Relaxed structures: P3121 GeO2(10-11) on R-3c GaF3(10-14)

2 cells of GeO2(10-11) on 2 of GaF3(10-14), with [1-210] along [1-210]; the film is strained by +0.3% and −2.0% in the plane and +0.8% along its normal. The learned potential PET-MAD placed the film on the substrate, for up to three pairs of terminations. DFT then relaxed up to 6 Å on each side of the interface, with the rest of the substrate held and the rest of the film rigid, and the same atoms of each slab alone.

The interface (84 F, 28 Ga, 36 Ge and 72 O atoms), relaxed in r2SCAN+rVV10:
220
Lattice="4.8291 0 0 0 14.2005 0 0 0 51.84" pbc="T T F"
F 0.884 5.488 6.543
F 0.884 12.588 6.543
F 3.912 1.962 6.577
F 3.912 9.062 6.577
Ga 4.777 1.603 8.031
Ga 0.054 5.149 8.021
Ga 4.777 8.704 8.031
Ga 0.054 12.249 8.021
F 0.667 3.361 8.129
F 4.177 6.912 8.127
F 0.667 10.461 8.129
F 4.177 14.012 8.127
F 1.535 1.047 8.867
F 3.299 4.604 8.868
F 1.535 8.147 8.867
F 3.299 11.704 8.868
F 0.94 5.499 9.638
F 0.94 12.599 9.638
F 3.895 1.953 9.65
F 3.895 9.053 9.65
Ga 2.387 1.333 10.565
F 1.767 3.12 10.588
Ga 2.441 4.882 10.565
F 3.059 6.669 10.591
Ga 2.387 8.433 10.565
F 1.767 10.22 10.588
Ga 2.441 11.982 10.565
F 3.059 13.769 10.591
F 0.863 0.761 11.494
F 3.972 4.313 11.489
F 0.863 7.862 11.494
F 3.972 11.413 11.489
F 3.293 1.643 12.208
F 1.536 5.193 12.208
F 3.293 8.743 12.208
F 1.536 12.293 12.208
Ga 0 1.063 13.15
F 0.657 2.838 13.15
Ga 0 4.613 13.15
F 4.172 6.388 13.15
Ga 0 8.163 13.15
F 0.657 9.938 13.15
Ga 0 11.713 13.15
F 4.172 13.488 13.15
F 1.536 0.483 14.092
F 3.293 4.033 14.092
F 1.536 7.583 14.092
F 3.293 11.133 14.092
F 3.951 1.377 14.797
F 0.879 4.927 14.797
F 3.95 8.477 14.797
F 0.879 12.027 14.797
Ga 2.415 0.797 15.739
F 1.757 2.572 15.739
Ga 2.415 4.347 15.739
F 3.072 6.122 15.739
Ga 2.415 7.897 15.739
F 1.757 9.672 15.739
Ga 2.415 11.447 15.739
F 3.072 13.222 15.739
F 0.879 0.217 16.681
F 3.951 3.767 16.681
F 0.879 7.317 16.681
F 3.95 10.867 16.681
F 3.293 1.111 17.386
F 1.536 4.661 17.386
F 3.293 8.211 17.386
F 1.536 11.762 17.386
Ga 0 0.531 18.328
F 0.657 2.306 18.328
Ga 0 4.081 18.328
F 4.172 5.856 18.328
Ga 0 7.632 18.328
F 0.657 9.407 18.328
Ga 0 11.182 18.328
F 4.172 12.957 18.328
F 1.541 7.054 19.247
F 1.548 14.179 19.232
F 3.337 10.584 19.274
F 3.314 3.533 19.365
F 3.954 0.875 19.975
F 0.852 4.373 20.007
F 3.955 7.917 19.966
F 0.917 11.485 19.955
F 1.828 9.178 20.84
F 3.114 12.716 20.813
Ga 2.416 0.263 20.869
Ga 2.396 7.375 20.898
Ga 2.484 10.935 20.902
F 1.769 2.035 20.975
Ga 2.337 3.84 21.004
F 3.013 5.584 20.957
F 0.825 13.892 21.726
F 0.86 6.751 21.78
F 3.918 10.431 22.025
F 3.755 3.321 22.097
F 3.27 7.71 22.518
F 1.608 11.438 22.481
F 3.174 0.389 22.597
F 1.388 4.073 22.717
F 0.703 8.953 23.097
Ga 0.018 7.216 23.416
Ga 4.82 14.145 23.354
F 0.191 1.787 23.55
Ga 0.281 10.72 23.535
F 4.066 5.486 23.562
F 4.154 12.368 23.571
Ga 4.67 3.685 23.705
F 1.298 6.831 24.564
F 1.197 13.774 24.578
F 2.3 1.847 24.91
F 3.876 8.308 24.897
O 1.139 10.498 25.113
O 4.507 3.575 25.48
O 2.275 5.153 26.277
Ge 1.714 1.292 26.444
O 4.425 12.306 26.377
O 0.007 1.023 26.685
Ge 3.876 8.169 26.68
Ge 0.613 10.936 26.693
Ge 3.375 3.873 26.757
O 4.656 6.651 26.943
O 2.203 7.993 27.037
O 2.401 13.986 26.959
Ge 1.53 6.375 27.241
O 4.424 9.644 27.348
Ge 4.093 13.736 27.274
O 2.321 2.611 27.399
O 1.785 11.214 27.963
O 4.333 4.248 28.176
O 1.822 5.986 28.924
O 4.408 13.358 28.943
O 2.219 0.724 29.718
O 4.66 7.798 29.708
Ge 1.631 10.886 29.686
Ge 4.01 3.822 29.839
O 2.399 9.375 30.124
O 4.76 2.28 30.207
O 4.818 10.663 30.236
Ge 3.249 13.612 30.223
O 2.352 3.586 30.319
Ge 0.802 6.444 30.259
Ge 4.048 9.142 30.64
O 2.266 12.223 30.601
Ge 1.597 2.047 30.655
O 4.594 5.15 30.808
O 1.83 6.866 31.602
O 4.244 13.966 31.602
O 1.828 1.6 32.328
O 4.243 8.7 32.328
O 4.622 3.303 33.132
O 2.208 10.403 33.132
Ge 1.59 6.423 33.28
Ge 4.005 13.523 33.28
O 2.347 4.883 33.623
O 4.761 11.983 33.623
Ge 0.792 1.974 33.681
O 4.759 6.169 33.741
Ge 3.206 9.074 33.681
O 2.345 13.27 33.741
Ge 4.008 4.628 34.082
Ge 1.593 11.728 34.082
O 4.612 0.651 34.228
O 2.197 7.751 34.228
O 1.83 2.344 35.034
O 4.244 9.444 35.034
O 4.243 4.179 35.759
O 1.828 11.279 35.759
O 2.208 5.882 36.563
O 4.622 12.982 36.563
Ge 1.59 1.901 36.711
Ge 4.005 9.001 36.711
O 2.347 0.361 37.054
Ge 3.206 4.552 37.112
O 4.761 7.461 37.054
Ge 0.792 11.652 37.112
O 4.759 1.648 37.172
O 2.345 8.748 37.172
Ge 4.008 0.106 37.514
Ge 1.593 7.207 37.514
O 2.197 3.23 37.66
O 4.612 10.33 37.66
O 4.244 4.923 38.465
O 1.83 12.023 38.465
O 1.828 6.757 39.19
O 4.243 13.858 39.19
O 2.208 1.36 39.995
O 4.622 8.461 39.995
Ge 4.056 4.427 40.113
Ge 1.641 11.527 40.113
O 0.049 2.934 40.367
O 2.464 10.034 40.367
Ge 3.287 0.132 40.555
Ge 0.873 7.232 40.555
O 2.431 4.223 40.675
O 0.016 11.323 40.675
Ge 1.645 2.669 41.026
Ge 4.059 9.77 41.026
O 4.7 5.788 41.185
O 2.286 12.888 41.185
O 4.385 0.6 41.789
O 1.97 7.7 41.789
O 1.957 2.096 42.618
O 4.372 9.196 42.618
O 0.014 3.796 43.102
Ge 4.392 5.428 43.15
O 2.428 10.896 43.102
Ge 1.978 12.528 43.15
O 2.72 5.678 43.405
O 0.306 12.778 43.405
Ge 4.368 0.16 43.504
Ge 1.953 7.26 43.504
O 0.339 6.747 43.939
O 2.753 13.847 43.939
Ge 1.154 2.757 44.109
Ge 3.568 9.857 44.109
O 0.111 1.374 44.544
O 2.525 8.474 44.544
O 2.075 3.486 45.262
O 4.489 10.586 45.262

The strained slab of P3121 GeO2(10-11) alone (36 Ge and 72 O atoms), relaxed in r2SCAN+rVV10:
108
Lattice="4.8291 0 0 0 14.2005 0 0 0 33.6" pbc="T T F"
O 0.403 9.755 7.283
O 0.046 2.828 7.354
O 2.757 5.096 7.693
O 2.249 0.266 7.815
O 4.274 12.439 7.767
O 2.827 7.916 8.017
Ge 1.169 1.663 8.239
Ge 3.642 3.697 8.32
O 0.41 6.897 8.265
Ge 4.456 8.475 8.274
Ge 0.151 11.021 8.539
Ge 2.079 6.455 8.608
Ge 3.633 13.791 8.71
O 2.34 2.706 8.985
O 4.757 0.87 9.146
O 4.147 9.763 9.503
O 1.492 11.464 9.599
O 4.479 4.269 9.736
O 3.708 12.962 10.263
O 2.067 6.153 10.351
O 4.664 7.817 11.133
O 2.206 0.777 11.17
Ge 1.525 10.961 11.308
Ge 4.039 3.88 11.384
Ge 0.884 6.5 11.617
O 2.323 9.425 11.618
O 4.752 2.329 11.755
O 2.363 3.653 11.801
Ge 3.081 13.578 11.765
O 4.756 10.722 11.958
Ge 1.604 2.107 12.117
Ge 3.996 9.153 12.071
O 4.681 5.228 12.251
O 2.055 12.287 12.322
O 1.807 6.856 13.037
O 4.222 13.957 13.037
O 1.806 1.591 13.762
O 4.22 8.691 13.762
O 4.6 3.294 14.567
O 2.185 10.394 14.567
Ge 1.568 6.413 14.714
Ge 3.983 13.514 14.714
Ge 0.769 1.964 15.115
O 2.325 4.873 15.057
Ge 3.184 9.065 15.115
O 4.739 11.974 15.057
O 4.737 6.16 15.175
O 2.322 13.26 15.175
Ge 3.985 4.619 15.517
Ge 1.571 11.719 15.517
O 4.59 0.642 15.663
O 2.175 7.742 15.663
O 1.807 2.335 16.468
O 4.222 9.435 16.468
O 4.22 4.17 17.193
O 1.806 11.27 17.193
O 2.185 5.873 17.998
O 4.6 12.973 17.998
Ge 1.568 1.892 18.145
Ge 3.983 8.992 18.145
O 2.325 0.352 18.488
Ge 3.184 4.543 18.547
O 4.739 7.452 18.488
Ge 0.769 11.643 18.547
O 4.737 1.638 18.606
O 2.322 8.739 18.606
Ge 3.985 0.097 18.948
Ge 1.571 7.197 18.948
O 2.175 3.22 19.094
O 4.59 10.32 19.094
O 4.222 4.913 19.899
O 1.807 12.014 19.899
O 1.806 6.748 20.625
O 4.22 13.848 20.625
O 2.185 1.351 21.429
O 4.6 8.451 21.429
Ge 4.034 4.418 21.548
Ge 1.619 11.518 21.548
O 0.027 2.925 21.801
O 2.441 10.025 21.801
Ge 3.265 0.123 21.989
Ge 0.85 7.223 21.989
O 2.408 4.213 22.11
O 4.823 11.314 22.11
Ge 1.623 2.66 22.461
Ge 4.037 9.76 22.461
O 4.678 5.779 22.619
O 2.263 12.879 22.619
O 4.363 0.59 23.223
O 1.948 7.691 23.223
O 1.935 2.087 24.052
O 4.35 9.187 24.052
O 4.821 3.787 24.537
O 2.406 10.887 24.537
Ge 4.37 5.418 24.584
Ge 1.955 12.519 24.584
O 2.698 5.669 24.839
O 0.284 12.769 24.839
Ge 4.346 0.15 24.938
Ge 1.931 7.251 24.938
O 0.317 6.738 25.373
O 2.731 13.838 25.373
Ge 1.131 2.747 25.543
Ge 3.546 9.848 25.543
O 0.088 1.365 25.978
O 2.503 8.465 25.978
O 2.052 3.477 26.697
O 4.467 10.577 26.697
